Relaxed structures: Im-3m Na(110) on P-3m1 CaMg2Sb2(0001)

8 cells of Na(110) on 5 of CaMg2Sb2(0001), with [001] along [1-100]; the film is strained by −1.7% and −3.7% in the plane and +2.6% along its normal. The learned potential PET-MAD placed the film on the substrate, for up to three pairs of terminations. DFT then relaxed up to 6 Å on each side of the interface, with the rest of the substrate held and the rest of the film rigid, and the same atoms of each slab alone.

The interface (Ca15Mg30Na32Sb30), relaxed in r2SCAN+rVV10:
107
Lattice="0 8.0572 0 -11.6295 -4.0286 0 0 0 44.8" pbc="T T F"
Mg -9.306 -2.681 6.726
Mg -6.981 1.347 6.726
Mg -2.329 1.347 6.726
Mg -4.655 5.376 6.726
Mg -0.003 5.376 6.726
Sb -6.979 -1.34 7.32
Sb -9.305 2.689 7.32
Sb -4.653 2.689 7.32
Sb -0.001 2.689 7.32
Sb -2.327 6.717 7.32
Ca -11.626 -4.027 9.276
Ca -9.3 0.002 9.276
Ca -4.648 0.002 9.276
Ca -6.974 4.031 9.276
Ca -2.322 4.031 9.276
Sb -9.304 -2.686 11.103
Sb -6.978 1.343 11.103
Sb -2.326 1.343 11.103
Sb -4.652 5.371 11.103
Sb 0 5.371 11.103
Mg -6.978 -1.343 12.03
Mg -9.304 2.686 12.03
Mg -4.652 2.686 12.03
Mg 0 2.686 12.03
Mg -2.326 6.714 12.03
Mg -9.304 -2.686 14.009
Mg -6.978 1.343 14.009
Mg -2.326 1.343 14.009
Mg -4.652 5.371 14.009
Mg 0 5.371 14.009
Sb -6.978 -1.343 14.936
Sb -9.304 2.686 14.936
Sb -4.652 2.686 14.936
Sb 0 2.686 14.936
Sb -2.326 6.714 14.936
Ca -9.304 0 16.788
Ca -4.652 0 16.788
Ca 0 0 16.788
Ca -6.978 4.029 16.788
Ca -2.326 4.029 16.788
Sb -9.304 -2.686 18.641
Sb -6.978 1.343 18.641
Sb -2.326 1.343 18.641
Sb -4.652 5.371 18.641
Sb 0 5.371 18.641
Mg -6.978 -1.343 19.568
Mg -9.304 2.686 19.568
Mg -4.652 2.686 19.568
Mg 0 2.686 19.568
Mg -2.326 6.714 19.568
Mg -9.304 -2.686 21.547
Mg -6.978 1.343 21.547
Mg -2.326 1.343 21.547
Mg -4.652 5.371 21.547
Mg 0 5.371 21.547
Sb -6.992 -1.35 22.458
Sb -11.623 -1.338 22.454
Sb -9.295 2.677 22.453
Sb -4.658 2.692 22.456
Sb -2.327 6.709 22.567
Ca -11.485 -3.966 24.258
Ca -9.32 0.016 24.336
Ca -4.803 0.071 24.252
Ca -2.319 3.859 24.275
Ca -6.994 4.03 24.32
Mg -2.327 6.705 25.903
Sb -9.333 -2.69 26.154
Sb -6.989 1.341 26.164
Sb -4.697 5.359 26.244
Sb -2.32 1.346 26.26
Sb -11.585 1.365 26.294
Mg -7.082 -1.329 27.06
Mg -4.676 2.642 27.093
Mg -11.613 -1.339 27.166
Mg -9.191 2.747 27.209
Na -4.408 -0.35 28.587
Na -0.331 7.787 28.64
Na -2.438 4.968 28.672
Na -9.178 -2.429 29.404
Na -7.259 1.154 29.42
Na -5.909 4.459 29.362
Na -10.751 0.693 29.516
Na -2.43 1.999 29.59
Na -11.55 -2.037 32.094
Na -5.827 -1.812 32.132
Na -2.763 -0.248 32.134
Na -8.485 3.738 32.137
Na -5.383 2.022 32.17
Na -2.772 4.205 32.259
Na -8.655 -0.055 32.421
Na -11.498 2.155 32.372
Na -8.568 -2.019 35.274
Na -11.475 -0.005 35.274
Na -5.66 -0.005 35.274
Na -8.568 2.01 35.274
Na -2.753 2.01 35.274
Na -11.475 4.024 35.274
Na -5.66 4.024 35.274
Na -2.753 6.038 35.274
Na -11.468 -2.018 38.228
Na -8.56 -0.004 38.228
Na -2.746 -0.004 38.228
Na -11.468 2.01 38.228
Na -5.653 2.01 38.228
Na -8.56 4.025 38.228
Na -2.746 4.025 38.228
Na -5.653 6.039 38.228

The strained slab of Im-3m Na(110) alone (Na32), relaxed in r2SCAN+rVV10:
32
Lattice="0 8.0572 0 -11.6295 -4.0286 0 0 0 22.4" pbc="T T F"
Na -8.564 -2.067 6.666
Na -11.471 -0.052 6.666
Na -5.657 -0.052 6.666
Na -8.564 1.962 6.666
Na -2.749 1.962 6.666
Na -11.471 3.976 6.666
Na -5.657 3.976 6.666
Na -2.749 5.99 6.666
Na -11.478 -2.067 9.673
Na -8.57 -0.053 9.673
Na -2.756 -0.053 9.673
Na -11.478 1.962 9.673
Na -5.663 1.962 9.673
Na -8.57 3.976 9.673
Na -2.756 3.976 9.673
Na -5.663 5.99 9.673
Na -8.567 -2.071 12.695
Na -11.474 -0.056 12.695
Na -5.66 -0.056 12.695
Na -8.567 1.958 12.695
Na -2.752 1.958 12.695
Na -11.474 3.972 12.695
Na -5.66 3.972 12.695
Na -2.752 5.987 12.695
Na -11.467 -2.07 15.649
Na -8.56 -0.056 15.649
Na -2.745 -0.056 15.649
Na -11.467 1.959 15.649
Na -5.653 1.959 15.649
Na -8.56 3.973 15.649
Na -2.745 3.973 15.649
Na -5.653 5.987 15.649
